Relaxed structures from a DFT study of SiFI3 adsorbed on Si-terminated C54-TiSi2(111)

They can include metastable forms and reference structures, such as a clean host or a free molecule. Learned potentials proposed many of the starting structures, and made any amorphous part.

A slab (FI3Si49Ti24), relaxed in rev-vdW-DF2 with the first 30 atoms held:
77
Lattice="11.8869 0 0 -3.2621 11.4608 0 0 0 25" pbc="T T F"
Si 0.07 2.651 6
Si 6.014 2.651 6
Si 2.945 6.471 6
Si 8.889 6.471 6
Si -0.123 10.292 6
Si 5.82 10.292 6
Si 3.042 1.896 6.934
Si 8.986 1.896 6.934
Si -0.026 5.716 6.934
Si 5.917 5.716 6.934
Si 2.849 9.536 6.934
Si 8.792 9.536 6.934
Ti 5.072 0.384 7.256
Ti 11.016 0.384 7.256
Ti 2.004 4.204 7.256
Ti 7.947 4.204 7.256
Ti -1.065 8.024 7.256
Ti 4.879 8.024 7.256
Ti -0.968 3.448 8.19
Ti 4.975 3.448 8.19
Ti 1.907 7.269 8.19
Ti 7.85 7.269 8.19
Ti -1.162 11.089 8.19
Ti 4.782 11.089 8.19
Si 1.062 1.936 8.512
Si 7.005 1.936 8.512
Si 3.937 5.757 8.512
Si 9.88 5.757 8.512
Si 0.868 9.577 8.512
Si 6.812 9.577 8.512
Si 3.992 1.215 9.459
Si 9.94 1.212 9.454
Si 0.916 5.04 9.458
Si 6.87 5.032 9.458
Si -2.141 8.852 9.456
Si 3.804 8.853 9.456
Si 8.865 3.457 9.735
Si -0.15 7.279 9.742
Si 5.799 7.273 9.725
Si 2.723 11.093 9.738
Si 8.668 11.091 9.726
Si 2.907 3.466 9.751
Si -0.043 2.718 10.519
Si 5.904 2.711 10.543
Si 2.814 6.516 10.508
Si 8.772 6.523 10.543
Si -0.245 10.338 10.547
Si 5.699 10.342 10.539
Ti 1.989 1.182 11.129
Ti 7.935 1.182 11.124
Ti -1.079 5.004 11.142
Ti 4.862 5.012 11.135
Ti 1.799 8.822 11.131
Ti 7.74 8.825 11.12
Ti 4.931 0.441 11.906
Ti 10.857 0.432 11.889
Ti 7.8 4.271 11.897
Ti -1.225 8.093 11.901
Ti 4.759 8.113 11.876
Ti 1.866 4.274 12.002
Si 3.837 2.74 12.205
Si 9.736 2.746 12.26
Si 0.721 6.59 12.274
Si 6.681 6.573 12.253
Si -2.327 10.391 12.252
Si 3.615 10.39 12.268
Si 3.059 6.531 12.838
Si 0.169 2.522 12.851
Si 6.158 2.597 12.907
Si 9.015 6.423 12.906
Si 0.009 10.249 12.91
Si 5.951 10.247 12.905
I 1.828 3.967 15.18
I 5.601 5.398 15.916
I 2.38 7.849 16.328
Si 3.242 5.565 16.531
F 3.075 5.11 18.059

A slab (FI3Si49Ti24), relaxed in rev-vdW-DF2 with the first 30 atoms held:
77
Lattice="11.8869 0 0 -3.2621 11.4608 0 0 0 25" pbc="T T F"
Si 0.07 2.651 6
Si 6.014 2.651 6
Si 2.945 6.471 6
Si 8.889 6.471 6
Si -0.123 10.292 6
Si 5.82 10.292 6
Si 3.042 1.896 6.934
Si 8.986 1.896 6.934
Si -0.026 5.716 6.934
Si 5.917 5.716 6.934
Si 2.849 9.536 6.934
Si 8.792 9.536 6.934
Ti 5.072 0.384 7.256
Ti 11.016 0.384 7.256
Ti 2.004 4.204 7.256
Ti 7.947 4.204 7.256
Ti -1.065 8.024 7.256
Ti 4.879 8.024 7.256
Ti -0.968 3.448 8.19
Ti 4.975 3.448 8.19
Ti 1.907 7.269 8.19
Ti 7.85 7.269 8.19
Ti -1.162 11.089 8.19
Ti 4.782 11.089 8.19
Si 1.062 1.936 8.512
Si 7.005 1.936 8.512
Si 3.937 5.757 8.512
Si 9.88 5.757 8.512
Si 0.868 9.577 8.512
Si 6.812 9.577 8.512
Si 3.998 1.21 9.458
Si 9.94 1.211 9.457
Si 0.93 5.031 9.458
Si 6.872 5.03 9.459
Si 3.803 8.85 9.459
Si -2.139 8.851 9.457
Si 2.92 3.451 9.736
Si 8.864 3.453 9.737
Si -0.147 7.273 9.737
Si 5.794 7.272 9.735
Si 2.727 11.093 9.737
Si 8.672 11.091 9.734
Si -0.051 2.706 10.534
Si 5.895 2.701 10.542
Si 2.826 6.523 10.54
Si 8.77 6.522 10.541
Si -0.244 10.341 10.539
Si 5.697 10.342 10.532
Ti 1.991 1.183 11.121
Ti 7.937 1.184 11.129
Ti -1.076 5.006 11.127
Ti 4.867 5.004 11.129
Ti 1.798 8.825 11.131
Ti 7.74 8.823 11.12
Ti 4.924 0.45 11.902
Ti 10.868 0.453 11.892
Ti 1.857 4.271 11.899
Ti 7.799 4.269 11.903
Ti -1.212 8.091 11.9
Ti 4.732 8.089 11.9
Si 3.804 2.75 12.268
Si 9.754 2.755 12.262
Si 0.738 6.572 12.265
Si 6.683 6.573 12.265
Si -2.336 10.393 12.261
Si 3.615 10.394 12.267
Si 0.204 2.603 12.895
Si 6.143 2.605 12.904
Si 3.073 6.428 12.901
Si 9.02 6.426 12.902
Si 5.952 10.245 12.889
Si -0.003 10.255 12.901
I 8.192 9.092 15.887
I 1.695 1.048 16.028
I 9.547 1.194 16.078
Si 8.267 11.382 16.738
F 8.285 11.314 18.336

A slab (FI3Si49Ti24), relaxed in rev-vdW-DF2 with the first 30 atoms held:
77
Lattice="11.8869 0 0 -3.2621 11.4608 0 0 0 25" pbc="T T F"
Si 0.07 2.651 6
Si 6.014 2.651 6
Si 2.945 6.471 6
Si 8.889 6.471 6
Si -0.123 10.292 6
Si 5.82 10.292 6
Si 3.042 1.896 6.934
Si 8.986 1.896 6.934
Si -0.026 5.716 6.934
Si 5.917 5.716 6.934
Si 2.849 9.536 6.934
Si 8.792 9.536 6.934
Ti 5.072 0.384 7.256
Ti 11.016 0.384 7.256
Ti 2.004 4.204 7.256
Ti 7.947 4.204 7.256
Ti -1.065 8.024 7.256
Ti 4.879 8.024 7.256
Ti -0.968 3.448 8.19
Ti 4.975 3.448 8.19
Ti 1.907 7.269 8.19
Ti 7.85 7.269 8.19
Ti -1.162 11.089 8.19
Ti 4.782 11.089 8.19
Si 1.062 1.936 8.512
Si 7.005 1.936 8.512
Si 3.937 5.757 8.512
Si 9.88 5.757 8.512
Si 0.868 9.577 8.512
Si 6.812 9.577 8.512
Si 3.995 1.212 9.456
Si 9.941 1.209 9.457
Si 0.927 5.031 9.455
Si 6.866 5.034 9.461
Si -2.141 8.854 9.456
Si 3.787 8.866 9.454
Si 2.916 3.449 9.727
Si 8.862 3.451 9.736
Si -0.147 7.278 9.737
Si 5.772 7.287 9.739
Si 2.726 11.102 9.74
Si 8.672 11.094 9.727
Si -0.05 2.699 10.542
Si 5.89 2.697 10.546
Si 2.826 6.533 10.504
Si 8.793 6.54 10.544
Si -0.242 10.341 10.542
Si 5.689 10.334 10.516
Ti 1.992 1.183 11.118
Ti 7.936 1.181 11.132
Ti -1.078 4.998 11.121
Ti 4.855 5.002 11.129
Ti 1.798 8.819 11.142
Ti 7.744 8.837 11.134
Ti 4.915 0.452 11.898
Ti 10.899 0.47 11.883
Ti 1.848 4.262 11.891
Ti 7.813 4.255 11.906
Ti -1.221 8.094 11.897
Ti 4.752 8.094 12.004
Si 6.723 6.547 12.163
Si 9.76 2.746 12.265
Si 3.807 2.75 12.256
Si 0.704 6.563 12.263
Si -2.328 10.397 12.271
Si 3.601 10.404 12.267
Si 3.023 6.401 12.837
Si 0.211 2.61 12.907
Si 6.142 2.614 12.907
Si 9.041 6.404 12.912
Si 0.008 10.245 12.905
Si 5.933 10.359 12.854
I 5.451 7.679 15.041
I 1.504 8.203 15.918
I 4.044 11.345 16.165
Si 3.775 8.932 16.45
F 4.111 8.56 17.972

A slab (FI3Si49Ti24), relaxed in rev-vdW-DF2 with the first 30 atoms held:
77
Lattice="11.8869 0 0 -3.2621 11.4608 0 0 0 25" pbc="T T F"
Si 0.07 2.651 6
Si 6.014 2.651 6
Si 2.945 6.471 6
Si 8.889 6.471 6
Si -0.123 10.292 6
Si 5.82 10.292 6
Si 3.042 1.896 6.934
Si 8.986 1.896 6.934
Si -0.026 5.716 6.934
Si 5.917 5.716 6.934
Si 2.849 9.536 6.934
Si 8.792 9.536 6.934
Ti 5.072 0.384 7.256
Ti 11.016 0.384 7.256
Ti 2.004 4.204 7.256
Ti 7.947 4.204 7.256
Ti -1.065 8.024 7.256
Ti 4.879 8.024 7.256
Ti -0.968 3.448 8.19
Ti 4.975 3.448 8.19
Ti 1.907 7.269 8.19
Ti 7.85 7.269 8.19
Ti -1.162 11.089 8.19
Ti 4.782 11.089 8.19
Si 1.062 1.936 8.512
Si 7.005 1.936 8.512
Si 3.937 5.757 8.512
Si 9.88 5.757 8.512
Si 0.868 9.577 8.512
Si 6.812 9.577 8.512
Si 3.981 1.226 9.454
Si 9.939 1.213 9.456
Si 0.927 5.032 9.456
Si 6.872 5.029 9.457
Si -2.141 8.851 9.455
Si 3.798 8.854 9.461
Si 2.92 3.461 9.74
Si 8.866 3.453 9.727
Si -0.153 7.269 9.727
Si 5.793 7.272 9.736
Si 2.704 11.107 9.739
Si 8.671 11.099 9.737
Si -0.048 2.7 10.542
Si 5.883 2.693 10.516
Si 2.822 6.518 10.546
Si 8.768 6.519 10.542
Si -0.242 10.353 10.504
Si 5.724 10.36 10.544
Ti 1.992 1.179 11.142
Ti 7.938 1.196 11.134
Ti -1.077 5.003 11.118
Ti 4.867 5.001 11.132
Ti 1.787 8.823 11.129
Ti 7.74 8.818 11.121
Ti 10.859 0.453 11.897
Ti 1.846 4.272 11.898
Ti 7.83 4.29 11.884
Ti -1.22 8.082 11.891
Ti 4.745 8.075 11.906
Ti 4.946 0.453 12.004
Si 3.655 10.367 12.163
Si 3.795 2.763 12.267
Si 9.753 2.756 12.271
Si 0.738 6.57 12.256
Si 6.691 6.566 12.265
Si -2.364 10.383 12.262
Si -0.045 10.221 12.837
Si 0.201 2.604 12.905
Si 6.127 2.718 12.854
Si 3.074 6.434 12.907
Si 9.029 6.43 12.907
Si 5.973 10.224 12.912
I 5.645 0.035 15.042
I 1.696 0.551 15.922
I 4.231 3.696 16.172
Si 3.968 1.282 16.451
F 4.306 0.909 17.972

A slab (FI3Si49Ti24), relaxed in rev-vdW-DF2 with the first 30 atoms held:
77
Lattice="11.8869 0 0 -3.2621 11.4608 0 0 0 25" pbc="T T F"
Si 0.07 2.651 6
Si 6.014 2.651 6
Si 2.945 6.471 6
Si 8.889 6.471 6
Si -0.123 10.292 6
Si 5.82 10.292 6
Si 3.042 1.896 6.934
Si 8.986 1.896 6.934
Si -0.026 5.716 6.934
Si 5.917 5.716 6.934
Si 2.849 9.536 6.934
Si 8.792 9.536 6.934
Ti 5.072 0.384 7.256
Ti 11.016 0.384 7.256
Ti 2.004 4.204 7.256
Ti 7.947 4.204 7.256
Ti -1.065 8.024 7.256
Ti 4.879 8.024 7.256
Ti -0.968 3.448 8.19
Ti 4.975 3.448 8.19
Ti 1.907 7.269 8.19
Ti 7.85 7.269 8.19
Ti -1.162 11.089 8.19
Ti 4.782 11.089 8.19
Si 1.062 1.936 8.512
Si 7.005 1.936 8.512
Si 3.937 5.757 8.512
Si 9.88 5.757 8.512
Si 0.868 9.577 8.512
Si 6.812 9.577 8.512
Si 3.995 1.212 9.456
Si 9.941 1.209 9.457
Si 0.927 5.031 9.455
Si 6.866 5.034 9.461
Si -2.142 8.854 9.456
Si 3.787 8.866 9.454
Si 2.916 3.448 9.727
Si 8.862 3.451 9.736
Si -0.147 7.278 9.737
Si 5.773 7.287 9.739
Si 2.726 11.102 9.74
Si 8.672 11.094 9.727
Si -0.05 2.699 10.542
Si 5.89 2.697 10.546
Si 2.827 6.533 10.505
Si 8.793 6.54 10.544
Si -0.242 10.34 10.542
Si 5.689 10.333 10.517
Ti 1.991 1.183 11.118
Ti 7.936 1.181 11.132
Ti -1.078 4.998 11.121
Ti 4.855 5.002 11.129
Ti 1.798 8.819 11.142
Ti 7.744 8.837 11.134
Ti 4.915 0.451 11.898
Ti 10.899 0.47 11.883
Ti 1.848 4.262 11.891
Ti 7.813 4.255 11.906
Ti -1.221 8.094 11.897
Ti 4.752 8.094 12.004
Si 6.723 6.547 12.163
Si 3.807 2.75 12.256
Si 9.76 2.746 12.265
Si 0.704 6.562 12.263
Si -2.328 10.397 12.271
Si 3.601 10.404 12.266
Si 3.024 6.401 12.837
Si 0.211 2.61 12.907
Si 6.142 2.614 12.907
Si 9.041 6.404 12.912
Si 0.007 10.245 12.905
Si 5.933 10.359 12.854
I 5.452 7.682 15.041
I 1.505 8.205 15.922
I 4.044 11.349 16.163
Si 3.776 8.936 16.451
F 4.113 8.566 17.973
